Relaxed point defects in Sc11Ta3O24 (P1)

Each is one defect in a periodic cell, named by the atoms that it adds and removes. Nearby atoms may have rearranged, and its site needn't be the most stable one. Unless it was free, the lattice is the bulk crystal's, which may come from another functional.

O in place of one Ta atom (O73Sc33Ta8, charge -4, atomic moments summing to 0.9 μB), loosely relaxed in r2SCAN:
114
Lattice="-5.4478 1.8824 7.2974 -7.8868 5.6348 -7.3129 -10.2597 -7.5131 0.0063" pbc="T T T"
Sc -10.844 3.171 -6.824
O -16.71 -0.494 -6.544
Sc -12.811 0.561 -6.04
Sc -15.144 -1.797 -5.876
O -9.097 3.829 -5.859
O -11.087 1.64 -5.346
Ta -7.426 2.947 -5.287
O -11.652 4.271 -5.215
Sc -17.708 0.057 -4.801
O -13.654 -0.735 -4.669
O -13.674 2.016 -4.709
Sc -9.909 5.389 -4.541
O -16.202 1.483 -4.433
O -8.346 1.491 -4.22
O -16.167 -1.122 -4
Sc -11.942 2.687 -3.708
O -7.682 3.968 -3.513
O -10.968 -0.975 -3.278
O -18.897 -0.926 -3.27
Sc -14.77 0.33 -3.308
Sc -6.879 0.386 -3.254
O -10.343 4.055 -2.951
O -12.8 -3.182 -2.709
O -10.417 1.598 -2.573
O -18.27 1.69 -2.551
Sc -16.834 -2.197 -2.416
Sc -8.972 -2.16 -2.384
O -12.952 0.936 -2.357
O -13.063 3.661 -2.418
O -10.751 5.254 -2.444
O -5.109 1.056 -2.272
O -15.204 -3.666 -2.167
Sc -11.225 -4.532 -2.069
Sc -16.689 2.979 -2.088
Sc -8.778 2.915 -2.025
O -14.839 -1.176 -1.684
Ta -11.297 0.162 -1.668
O -7.067 -1.2 -1.637
Ta -19.169 0.159 -1.604
Ta -3.451 0.159 -1.618
O -15.468 1.437 -1.64
O -12.735 6.385 -1.63
O -7.6 1.378 -1.53
O -17.402 -0.606 -1.132
O -9.741 -3.514 -0.96
Ta -13.798 -2.668 -1.049
O -9.644 -0.724 -0.986
Sc -13.65 2.493 -0.855
O -15.221 3.972 -0.898
O -7.259 4.013 -0.899
Sc -5.853 2.443 -0.817
O -12.247 -1.398 -0.736
O -4.506 -1.355 -0.742
O -19.911 -1.09 -0.355
O -9.746 3.496 -0.364
O -17.814 3.65 -0.375
O -12.317 -3.909 -0.348
Sc -15.712 0.006 -0.079
O -19.533 1.407 -0.05
Sc -7.894 -0.003 0.007
O -11.658 1.14 0.002
O -3.821 1.202 0.034
Sc -13.334 7.414 -0.016
O -7.099 -3.56 0.234
O -14.849 -3.719 0.326
Sc -18.763 -2.606 0.512
Sc -10.805 -2.514 0.481
O -12.621 3.612 0.567
O -14.326 1.367 0.774
O -6.475 1.443 0.817
O -14.294 -1.313 0.914
O -6.483 -1.19 1.101
Sc -10.565 2.595 1.181
O -11.986 6.35 1.231
Sc -12.854 -5.007 1.299
O -11.407 -6.533 1.375
O -16.9 -1.821 1.382
O -9.059 -1.805 1.385
O -16.832 0.936 1.354
O -9.003 0.965 1.369
Sc -12.799 0.161 1.535
Sc -4.973 0.208 1.582
O -11.041 -3.992 1.972
Ta -15.273 -2.683 2.078
Ta -7.423 -2.613 2.088
O -11.561 -1.381 2.086
O -8.721 3.509 2.057
O -19.415 -1.427 2.223
Sc -15.28 2.003 2.527
O -13.551 -3.437 2.632
O -3.465 1.257 2.645
Sc -7.505 1.974 2.556
O -11.292 1.205 2.652
O -11.224 3.981 2.746
Sc -17.661 -0.356 2.794
Sc -9.839 -0.271 2.771
O -16.139 -4.175 2.912
O -13.769 0.724 3.293
O -5.99 0.718 3.321
Sc -11.787 -2.885 3.574
Sc -9.445 4.614 3.629
O -15.547 -1.625 3.689
O -7.749 -1.61 3.702
O -8.709 0.994 4.031
Sc -14.803 -5.441 4.211
O -10.429 -1.31 4.517
O -7.96 3.492 4.768
O -12.958 -4.665 4.999
O -12.837 -1.811 5.033
Sc -6.391 -0.38 5.01
O -15.49 -4.178 5.736
Ta -11.4 -0.823 6.16
Sc -13.684 -3.222 6.439
O -7.358 1.116 6.423

O in place of one Ta atom (O73Sc33Ta8, charge -6, atomic moments summing to 0.9 μB), loosely relaxed in r2SCAN:
114
Lattice="-5.4478 1.8824 7.2974 -7.8868 5.6348 -7.3129 -10.2597 -7.5131 0.0063" pbc="T T T"
Sc -10.734 3.197 -6.971
O -16.66 -0.481 -6.494
Sc -12.794 0.573 -6.01
O -8.944 3.848 -6.004
Sc -15.093 -1.781 -5.86
O -11.411 4.37 -5.482
O -11.029 1.708 -5.39
Ta -7.351 2.95 -5.282
Sc -17.654 0.144 -4.771
Sc -9.853 0.171 -4.695
O -13.634 -0.787 -4.624
O -13.646 1.798 -4.599
Sc -9.756 5.303 -4.547
O -16.143 1.614 -4.337
O -8.33 1.531 -4.221
O -16.156 -1.07 -3.972
Sc -11.764 2.99 -3.88
O -7.613 4.019 -3.577
O -18.896 -0.885 -3.264
Sc -14.745 0.358 -3.295
O -10.98 -0.986 -3.239
Sc -6.878 0.403 -3.215
O -10.285 4.094 -3.123
O -12.802 -3.178 -2.677
O -10.466 1.551 -2.602
O -18.279 1.682 -2.55
Sc -16.785 -2.188 -2.394
Sc -8.979 -2.143 -2.35
O -5.13 1.076 -2.199
O -12.791 3.607 -2.159
O -15.2 -3.683 -2.141
O -13.059 0.812 -2.147
Sc -16.738 2.981 -2.104
Sc -8.917 3.005 -2.121
Sc -11.232 -4.514 -2.009
O -7.086 -1.171 -1.677
O -14.869 -1.213 -1.621
Ta -19.178 0.136 -1.6
Ta -11.331 0.166 -1.642
Ta -3.44 0.184 -1.582
O -15.516 1.422 -1.569
O -12.629 6.379 -1.637
O -7.667 1.422 -1.524
O -17.412 -0.609 -1.099
Ta -13.781 -2.674 -0.989
Ta -5.986 -2.642 -1.008
O -15.126 3.946 -1
O -9.733 -3.515 -0.912
O -4.419 -1.381 -0.852
O -9.664 -0.745 -0.946
O -7.283 4.044 -0.924
Sc -5.923 2.446 -0.802
O -12.21 -1.454 -0.695
Sc -13.693 2.391 -0.749
O -19.952 -1.12 -0.399
O -9.76 3.494 -0.36
O -17.79 3.666 -0.362
O -12.323 -3.943 -0.291
Sc -15.73 -0.02 -0.019
Sc -7.913 -0.009 0
O -19.466 1.362 -0.003
Sc -13.297 7.372 -0.007
O -11.63 1.109 0.056
O -3.775 1.175 0.106
O -14.883 -3.712 0.352
O -7.05 -3.618 0.356
Sc -18.78 -2.592 0.484
Sc -10.705 -2.471 0.54
O -12.585 3.561 0.585
O -6.365 -1.312 0.796
O -6.451 1.377 0.847
O -14.24 -1.318 0.947
O -14.328 1.342 0.859
Sc -10.532 2.569 1.201
O -11.893 6.338 1.229
O -11.321 -6.49 1.369
Sc -12.815 -5.063 1.361
O -16.86 -1.768 1.363
O -8.896 -1.752 1.389
O -16.808 0.962 1.415
O -9.002 0.979 1.379
Sc -12.763 0.175 1.61
Sc -4.98 0.16 1.745
O -11.018 -3.945 2.019
O -8.705 3.551 2.043
Ta -15.255 -2.655 2.099
O -11.509 -1.371 2.12
Ta -7.195 -2.501 2.235
O -19.383 -1.432 2.217
Sc -7.523 2.025 2.557
O -13.556 -3.46 2.683
O -11.293 1.215 2.697
Sc -17.645 -0.355 2.824
O -3.415 1.197 2.769
O -11.175 3.973 2.763
O -16.169 -4.101 2.906
Sc -9.756 -0.307 2.851
O -5.668 -1.483 3.136
O -13.789 0.749 3.332
O -6.021 0.945 3.413
Sc -11.789 -2.844 3.643
O -15.544 -1.612 3.725
O -8.009 -1.474 3.739
Sc -9.419 4.636 3.652
O -8.77 1.132 3.993
Sc -14.779 -5.368 4.245
O -10.514 -1.29 4.577
O -7.962 3.543 4.793
Sc -6.23 -0.412 4.938
O -12.945 -4.594 5.058
O -12.859 -1.785 5.129
O -15.49 -4.164 5.784
O -7.309 1.117 6.355
Sc -13.677 -3.186 6.507

Sc in place of one O atom (O71Sc34Ta9, charge +1), loosely relaxed in r2SCAN:
114
Lattice="-5.4478 1.8824 7.2974 -7.8868 5.6348 -7.3129 -10.2597 -7.5131 0.0063" pbc="T T T"
Sc -10.487 3.313 -7.015
O -16.688 -0.406 -6.474
Sc -12.766 0.353 -6.065
O -8.989 3.895 -5.861
Sc -15.19 -1.695 -5.677
O -11.197 1.789 -5.42
Ta -7.326 3.027 -5.207
Sc -17.724 0.115 -4.724
Sc -9.87 0.217 -4.708
O -13.602 -0.733 -4.559
O -13.718 2.031 -4.594
Sc -9.752 5.318 -4.474
O -8.303 1.557 -4.375
O -16.251 1.526 -4.213
O -16.155 -1.082 -3.951
Sc -11.896 2.623 -3.609
O -7.666 4.04 -3.593
O -18.827 -0.978 -3.226
O -10.99 -0.967 -3.224
Sc -14.715 0.368 -3.23
Sc -6.908 0.375 -3.229
O -12.83 -3.273 -2.786
O -10.472 4.227 -2.843
O -10.365 1.536 -2.641
O -18.321 1.577 -2.61
Sc -16.843 -2.117 -2.351
Sc -9.046 -2.128 -2.393
O -15.248 -3.679 -2.254
O -12.927 1.069 -2.292
O -5.131 1.01 -2.234
O -12.857 3.832 -2.235
Sc -11.225 -4.591 -2.14
Sc -16.724 2.899 -2.129
Sc -8.832 2.952 -2.144
O -14.902 -1.207 -1.602
O -7.068 -1.164 -1.626
Ta -11.294 0.138 -1.602
Ta -19.187 0.159 -1.635
Ta -3.493 0.154 -1.635
O -15.477 1.383 -1.558
O -7.656 1.426 -1.567
O -12.49 6.309 -1.613
Ta -13.806 -2.746 -1.153
Ta -11.385 4.784 -1.161
O -9.774 -3.513 -0.971
O -15.179 3.931 -1.018
O -7.363 4.002 -0.984
O -17.524 -0.678 -0.934
O -9.664 -0.695 -0.928
O -20.153 -1.435 -0.797
O -12.32 -1.403 -0.804
Sc -13.727 2.432 -0.821
Sc -5.911 2.482 -0.849
O -4.388 -1.435 -0.716
O -17.895 3.486 -0.462
O -12.348 -3.935 -0.385
O -9.938 3.556 -0.419
Sc -23.553 0.014 -0.005
Sc -15.694 -0.016 -0.007
Sc -7.843 0.029 0.02
O -11.653 1.175 0.043
O -3.739 1.185 0.048
O -19.499 1.134 0.069
O -14.903 -3.631 0.264
O -7.012 -3.44 0.296
O -12.464 3.891 0.283
Sc -18.683 -2.509 0.463
Sc -10.876 -2.509 0.45
O -14.313 1.474 0.832
O -6.451 1.506 0.816
Sc -5.08 -2.53 1.069
O -14.302 -1.194 1.109
O -11.872 6.33 1.082
Sc -12.781 -5.083 1.283
O -6.494 -1.063 1.338
Sc -10.425 2.463 1.271
O -11.33 -6.55 1.414
O -16.894 -1.858 1.365
O -9.114 -1.799 1.379
O -16.759 0.924 1.442
O -8.973 0.984 1.385
Sc -12.82 0.217 1.612
Sc -4.917 0.351 1.639
O -11.054 -3.984 1.942
O -8.686 3.544 1.946
Ta -7.593 -2.655 2.124
Ta -15.248 -2.635 2.057
O -19.404 -1.387 2.09
O -11.614 -1.378 2.053
Sc -7.467 2.047 2.608
O -13.622 -3.624 2.658
O -3.351 1.136 2.742
O -11.265 1.2 2.71
O -11.189 3.952 2.697
Sc -17.592 -0.392 2.822
Sc -9.829 -0.301 2.766
O -16.164 -4.073 3.016
O -13.804 0.843 3.346
O -5.903 0.877 3.386
Sc -11.839 -2.895 3.517
Sc -9.403 4.645 3.554
O -15.597 -1.573 3.666
O -7.727 -1.587 3.726
O -8.649 0.949 4.045
Sc -14.706 -5.238 4.096
O -10.37 -1.457 4.377
O -7.995 3.457 4.7
O -12.945 -1.835 4.948
Sc -6.505 -0.31 4.878
O -12.965 -4.618 5.087
O -15.475 -4.211 5.764
Ta -11.438 -0.849 5.917
O -7.219 1.119 6.331
Sc -13.734 -3.124 6.473

Sc in place of one O atom (O71Sc34Ta9, charge +3), loosely relaxed in r2SCAN:
114
Lattice="-5.4478 1.8824 7.2974 -7.8868 5.6348 -7.3129 -10.2597 -7.5131 0.0063" pbc="T T T"
Sc -10.85 3.096 -6.767
O -16.688 -0.557 -6.592
Sc -12.858 0.559 -6.024
O -9.07 3.756 -5.923
Sc -15.154 -1.752 -5.794
O -11.112 1.675 -5.283
Ta -7.439 2.881 -5.228
Sc -17.67 0.091 -4.841
O -13.653 -0.733 -4.619
O -13.696 1.994 -4.598
O -16.19 1.445 -4.45
Sc -9.451 5.245 -4.505
O -8.333 1.466 -4.364
O -16.157 -1.166 -4.06
O -7.74 4.064 -3.693
Sc -11.953 2.414 -3.583
Sc -12.137 5.269 -3.575
O -10.989 -0.963 -3.252
O -18.75 -0.906 -3.264
Sc -14.754 0.34 -3.284
Sc -6.894 0.309 -3.229
O -12.843 -3.205 -2.761
O -10.421 4.455 -2.772
O -18.265 1.669 -2.563
O -10.394 1.586 -2.518
Sc -8.986 -2.184 -2.411
Sc -16.835 -2.114 -2.417
O -15.263 -3.665 -2.275
O -12.961 1.019 -2.261
O -5.11 1.018 -2.278
O -12.819 3.85 -2.208
Sc -11.256 -4.491 -2.078
Sc -16.771 2.988 -2.058
Sc -8.901 2.995 -2.127
O -12.409 6.348 -1.798
O -14.915 -1.18 -1.659
O -7.044 -1.16 -1.677
Ta -3.417 0.258 -1.684
Ta -11.293 0.106 -1.577
Ta -19.117 0.195 -1.629
O -15.522 1.441 -1.621
O -7.695 1.445 -1.622
Ta -13.831 -2.698 -1.121
O -9.767 -3.535 -0.952
Ta -5.986 -2.659 -1.029
O -9.654 -0.766 -0.972
O -17.491 -0.684 -0.98
O -15.259 4.034 -0.966
O -7.402 4.016 -1.035
Sc -13.813 2.462 -0.874
Sc -5.955 2.507 -0.934
O -12.304 -1.397 -0.75
Ta -11.399 4.897 -0.833
O -20.101 -1.346 -0.685
O -4.398 -1.268 -0.607
O -9.99 3.613 -0.375
O -12.364 -3.909 -0.346
O -17.827 3.671 -0.324
Sc -7.928 -0.007 -0.081
Sc -15.715 0.013 -0.044
O -19.438 1.175 0.031
O -3.676 1.241 -0.012
O -11.554 1.112 0.075
O -14.957 -3.651 0.23
O -7.05 -3.731 0.302
O -12.541 3.748 0.331
Sc -18.637 -2.51 0.483
Sc -10.835 -2.532 0.503
O -6.435 1.367 0.689
O -6.473 -1.372 0.847
O -14.29 1.404 0.764
O -11.892 6.106 0.8
O -14.278 -1.271 0.997
Sc -4.955 0.049 1.072
O -11.294 -6.59 1.349
Sc -12.75 -5.09 1.295
Sc -10.392 2.407 1.311
O -9.056 -1.85 1.392
O -16.895 -1.801 1.375
O -8.942 0.918 1.407
O -16.816 0.971 1.376
Sc -12.771 0.156 1.561
O -8.651 3.497 1.933
O -11.069 -4.01 1.991
Ta -15.272 -2.633 2
Ta -7.444 -2.683 2.061
O -19.413 -1.415 2.087
O -11.56 -1.409 2.131
Sc -15.313 1.95 2.526
Sc -7.403 1.952 2.462
O -13.613 -3.606 2.668
O -3.332 1.061 2.715
O -11.226 1.171 2.716
O -11.207 3.971 2.664
O -16.119 -4.213 2.799
Sc -9.807 -0.368 2.821
Sc -17.646 -0.315 2.804
O -5.939 0.52 3.182
O -13.775 0.742 3.291
Sc -9.416 4.659 3.534
Sc -11.829 -2.879 3.61
O -15.551 -1.664 3.675
O -7.789 -1.656 3.687
Sc -14.611 -5.021 3.972
O -8.531 0.912 4.068
O -10.422 -1.251 4.615
O -7.962 3.529 4.655
Sc -6.887 -0.212 4.897
O -12.896 -4.549 5.009
O -12.827 -1.765 5.1
O -15.481 -4.194 5.634
O -7.22 1.237 6.302
Sc -13.726 -3.156 6.446
Sc -15.68 -5.618 7.157

Sc in place of one O atom (O71Sc34Ta9, charge +5), loosely relaxed in r2SCAN:
114
Lattice="-5.4478 1.8824 7.2974 -7.8868 5.6348 -7.3129 -10.2597 -7.5131 0.0063" pbc="T T T"
Sc -18.185 -1.85 -7.206
Sc -10.831 3.157 -6.783
O -16.798 -0.385 -6.457
Sc -12.823 0.64 -6.034
O -9.035 3.784 -5.943
Sc -15.241 -1.624 -5.703
O -11.066 1.726 -5.271
Ta -7.347 2.962 -5.264
Sc -17.777 0.149 -4.663
O -13.557 2.318 -4.692
O -13.666 -0.585 -4.607
O -8.25 1.481 -4.407
Sc -9.551 5.092 -4.427
O -16.158 1.51 -4.243
O -16.191 -1.066 -3.941
O -7.795 4.029 -3.638
Sc -11.727 2.41 -3.485
O -18.846 -0.997 -3.185
O -10.999 -0.962 -3.246
Sc -6.89 0.341 -3.237
Sc -14.753 0.288 -3.136
O -12.807 -3.186 -2.845
O -10.48 4.196 -2.796
O -18.303 1.61 -2.653
O -10.263 1.475 -2.526
Sc -8.905 -2.192 -2.371
Sc -16.914 -2.103 -2.382
O -15.249 -3.64 -2.318
O -12.891 1.092 -2.301
O -12.875 3.871 -2.341
Sc -11.167 -4.504 -2.199
O -5.125 1.004 -2.237
Sc -16.647 2.95 -2.181
Sc -8.832 2.951 -2.062
Ta -3.392 0.304 -1.784
O -14.927 -1.175 -1.583
O -7.025 -1.22 -1.562
Ta -11.282 0.077 -1.564
Ta -19.178 0.213 -1.601
O -7.646 1.413 -1.577
O -15.485 1.443 -1.547
O -12.603 6.33 -1.539
Ta -13.808 -2.715 -1.217
Ta -11.379 4.843 -1.149
O -9.697 -3.544 -0.966
O -7.358 4.017 -0.994
O -15.24 4.064 -0.97
O -9.673 -0.805 -0.9
O -17.567 -0.689 -0.902
Sc -5.91 2.551 -0.931
O -20.213 -1.359 -0.792
O -12.354 -1.359 -0.761
Sc -13.769 2.482 -0.825
O -4.456 -1.281 -0.694
O -12.278 -3.854 -0.466
O -9.943 3.637 -0.379
O -17.778 3.652 -0.396
O -3.628 1.331 -0.065
Sc -15.72 -0.001 0.043
Sc -7.911 0.015 -0.038
O -19.552 1.25 0.018
O -11.564 1.166 0.051
O -14.846 -3.616 0.218
O -12.49 3.913 0.214
O -7.004 -3.651 0.275
Sc -10.802 -2.467 0.407
Sc -18.661 -2.448 0.446
O -6.376 1.461 0.717
Sc -4.888 0.109 0.82
O -14.274 1.437 0.797
Sc -12.717 -4.933 1.127
O -11.935 6.374 1.146
O -14.274 -1.195 1.159
O -6.487 -1.167 1.2
Sc -10.362 2.474 1.283
O -16.857 -1.807 1.403
O -9.057 -1.801 1.407
O -16.829 1.042 1.373
O -8.906 0.985 1.405
O -11.498 -6.554 1.567
Sc -12.757 0.203 1.585
O -11.021 -3.949 1.894
Ta -7.55 -2.799 1.948
O -8.603 3.563 1.92
Ta -15.234 -2.626 2.03
O -19.407 -1.295 2.021
O -11.546 -1.384 2.092
O -3.693 -1.031 2.07
Sc -7.345 2.035 2.463
O -13.619 -3.824 2.63
Sc -15.257 1.999 2.567
O -11.153 3.99 2.638
O -11.188 1.204 2.721
Sc -9.791 -0.288 2.769
Sc -17.675 -0.224 2.756
O -16.159 -4.09 3.022
Sc -5.493 -1.231 3.052
O -5.708 0.748 3.327
O -13.73 0.786 3.351
Sc -11.854 -2.905 3.49
Sc -19.642 -2.758 3.45
O -7.533 -1.613 3.648
O -15.385 -1.654 3.694
O -8.413 0.929 4.072
Sc -14.793 -5.186 4.17
O -10.323 -1.309 4.498
O -7.985 3.592 4.625
O -12.991 -4.67 5.02
O -12.757 -1.838 5.054
Sc -6.718 -0.072 5.132
O -15.528 -4.218 5.753
Ta -11.329 -0.864 6.082
Sc -13.723 -3.215 6.472
O -7.318 1.284 6.455

Sc in place of one O atom (O71Sc34Ta9, charge -1), loosely relaxed in r2SCAN:
114
Lattice="-5.4478 1.8824 7.2974 -7.8868 5.6348 -7.3129 -10.2597 -7.5131 0.0063" pbc="T T T"
Sc -10.576 3.267 -7.003
O -16.7 -0.427 -6.476
Sc -12.83 0.444 -6.038
O -9.013 3.866 -5.875
Sc -15.197 -1.714 -5.681
O -11.167 1.795 -5.384
Ta -7.357 3.021 -5.212
Sc -17.702 0.134 -4.712
Sc -9.891 0.212 -4.714
O -13.636 -0.804 -4.554
O -13.692 1.86 -4.576
Sc -9.787 5.31 -4.499
O -8.309 1.553 -4.355
O -16.24 1.512 -4.239
O -16.168 -1.106 -3.953
Sc -11.915 2.601 -3.608
O -7.67 4.045 -3.598
Sc -14.714 0.391 -3.272
O -18.846 -0.968 -3.232
O -11.017 -0.96 -3.231
Sc -6.897 0.367 -3.219
O -12.825 -3.273 -2.799
O -10.464 4.233 -2.836
O -10.363 1.538 -2.613
O -18.318 1.578 -2.599
Sc -9.004 -2.149 -2.38
O -15.246 -3.674 -2.261
Sc -16.836 -2.117 -2.346
O -12.933 1.053 -2.256
O -5.12 1.027 -2.246
Sc -8.827 2.951 -2.154
O -12.844 3.821 -2.217
Sc -11.22 -4.591 -2.141
Sc -16.705 2.906 -2.143
O -14.908 -1.216 -1.579
O -7.072 -1.179 -1.634
Ta -11.295 0.129 -1.601
Ta -3.475 0.147 -1.61
Ta -19.188 0.162 -1.633
O -15.479 1.375 -1.557
O -7.644 1.434 -1.576
O -12.486 6.305 -1.613
Ta -13.791 -2.742 -1.165
Ta -11.381 4.776 -1.157
O -9.757 -3.527 -0.965
O -15.16 3.93 -1.017
O -7.359 4.003 -0.988
O -17.528 -0.684 -0.933
O -9.661 -0.71 -0.947
Sc -5.893 2.481 -0.851
O -20.151 -1.439 -0.788
O -12.315 -1.411 -0.789
O -4.434 -1.422 -0.801
Sc -13.737 2.435 -0.821
O -17.83 3.508 -0.465
O -12.338 -3.946 -0.394
O -9.93 3.547 -0.419
Sc -23.562 0.012 -0.002
Sc -15.707 0.008 -0.002
Sc -7.862 0.038 0.016
O -3.774 1.231 0.033
O -19.524 1.138 0.063
O -11.64 1.159 0.058
O -14.891 -3.604 0.262
O -6.981 -3.516 0.285
O -12.454 3.872 0.292
Sc -18.685 -2.519 0.462
Sc -10.821 -2.505 0.474
O -14.308 1.484 0.838
O -6.468 1.579 0.824
Sc -5.091 -2.483 1.135
O -14.316 -1.162 1.139
O -11.887 6.317 1.074
O -6.537 -0.972 1.226
Sc -12.781 -5.072 1.284
Sc -10.434 2.462 1.279
O -11.343 -6.551 1.405
O -16.9 -1.856 1.368
O -9.103 -1.781 1.376
O -16.777 0.951 1.436
O -8.981 1.005 1.385
Sc -12.815 0.222 1.623
Sc -4.944 0.364 1.617
O -11.063 -3.988 1.947
O -8.695 3.546 1.946
Ta -15.246 -2.621 2.06
Ta -7.469 -2.618 2.123
O -19.422 -1.414 2.077
O -11.623 -1.38 2.051
Sc -7.476 2.057 2.62
O -13.622 -3.611 2.656
O -11.261 1.192 2.718
O -3.362 1.154 2.731
O -11.2 3.95 2.692
Sc -17.618 -0.37 2.797
Sc -9.798 -0.326 2.752
O -16.163 -4.06 3.019
O -13.808 0.841 3.351
O -5.915 0.891 3.395
Sc -11.827 -2.887 3.521
Sc -9.415 4.627 3.561
O -15.579 -1.573 3.677
O -7.667 -1.577 3.74
O -8.649 0.957 4.041
Sc -14.714 -5.235 4.089
O -10.36 -1.474 4.361
O -7.993 3.461 4.679
Sc -6.489 -0.308 4.894
O -12.932 -1.846 4.951
O -12.969 -4.627 5.078
O -15.48 -4.218 5.763
Ta -11.403 -0.855 5.938
O -7.226 1.127 6.338
Sc -13.701 -3.132 6.491

Sc in place of one O atom (O71Sc34Ta9, charge +2, atomic moments summing to 0.8 μB), loosely relaxed in r2SCAN:
114
Lattice="-5.4478 1.8824 7.2974 -7.8868 5.6348 -7.3129 -10.2597 -7.5131 0.0063" pbc="T T T"
Sc -10.855 3.113 -6.772
O -16.687 -0.531 -6.581
Sc -12.854 0.552 -6.03
O -9.072 3.744 -5.929
Sc -15.17 -1.757 -5.79
O -11.112 1.671 -5.297
Ta -7.406 2.894 -5.279
Sc -17.672 0.099 -4.837
O -13.648 -0.737 -4.618
O -13.698 1.979 -4.607
Sc -9.446 5.221 -4.51
O -16.192 1.46 -4.441
O -8.313 1.467 -4.391
O -16.153 -1.15 -4.054
O -7.714 4.063 -3.714
Sc -11.948 2.424 -3.597
Sc -12.099 5.266 -3.504
O -10.984 -0.973 -3.256
O -18.747 -0.912 -3.265
Sc -14.749 0.347 -3.289
Sc -6.891 0.32 -3.253
O -12.844 -3.199 -2.76
O -10.378 4.36 -2.809
O -18.272 1.678 -2.566
O -10.384 1.561 -2.539
Sc -8.989 -2.177 -2.414
Sc -16.838 -2.118 -2.423
O -15.256 -3.666 -2.272
O -12.953 1.015 -2.268
O -5.108 1.02 -2.284
O -12.857 3.81 -2.244
Sc -11.263 -4.48 -2.066
Sc -16.768 2.996 -2.066
Sc -8.889 2.979 -2.13
O -12.537 6.39 -1.787
O -14.907 -1.176 -1.661
O -7.043 -1.159 -1.686
Ta -3.424 0.258 -1.659
Ta -11.288 0.104 -1.584
Ta -19.114 0.193 -1.631
O -15.523 1.446 -1.626
O -7.676 1.432 -1.63
Ta -13.832 -2.694 -1.114
Ta -5.987 -2.65 -1.023
O -9.647 -0.765 -0.971
O -17.481 -0.672 -0.991
O -15.266 4.045 -0.968
O -7.38 4.017 -1.04
O -9.77 -3.519 -0.95
Sc -13.809 2.479 -0.877
Sc -5.946 2.502 -0.931
Ta -11.377 4.882 -0.91
O -20.099 -1.35 -0.738
O -12.299 -1.401 -0.746
O -4.417 -1.265 -0.598
O -9.917 3.564 -0.374
O -12.372 -3.911 -0.336
O -17.828 3.667 -0.332
Sc -15.711 0.018 -0.051
Sc -7.92 0.004 -0.091
O -19.44 1.165 0.036
O -3.703 1.246 0.009
O -11.55 1.101 0.069
O -14.96 -3.651 0.232
O -7.051 -3.72 0.3
O -12.542 3.74 0.306
Sc -18.673 -2.548 0.476
Sc -10.838 -2.535 0.511
O -6.434 1.37 0.692
O -14.288 1.4 0.759
O -11.899 6.155 0.839
O -6.485 -1.359 0.852
O -14.283 -1.276 0.993
Sc -4.952 0.05 1.151
Sc -12.758 -5.101 1.314
Sc -10.389 2.421 1.29
O -11.299 -6.586 1.36
O -9.065 -1.863 1.406
O -16.91 -1.817 1.37
O -8.94 0.91 1.407
O -16.813 0.967 1.375
Sc -12.77 0.157 1.554
O -11.075 -4.007 1.997
Ta -15.286 -2.635 2.001
O -8.645 3.489 1.959
Ta -7.437 -2.668 2.072
O -19.418 -1.42 2.078
O -11.569 -1.41 2.133
Sc -7.399 1.937 2.464
Sc -15.3 1.961 2.523
O -13.625 -3.604 2.674
O -3.326 1.076 2.743
O -11.224 1.167 2.707
O -11.196 3.96 2.657
O -16.13 -4.211 2.808
Sc -9.806 -0.364 2.823
Sc -17.648 -0.323 2.795
O -5.935 0.523 3.169
O -13.773 0.74 3.285
Sc -9.416 4.653 3.537
Sc -11.842 -2.88 3.613
O -15.556 -1.661 3.674
O -7.782 -1.638 3.691
Sc -14.635 -5.021 3.996
O -8.527 0.918 4.08
O -10.425 -1.241 4.617
O -7.968 3.538 4.691
Sc -6.858 -0.186 4.907
O -12.902 -4.544 5.016
O -12.833 -1.761 5.098
O -15.485 -4.164 5.653
O -7.251 1.236 6.341
Sc -13.734 -3.146 6.45
Sc -5.415 1.886 7.162
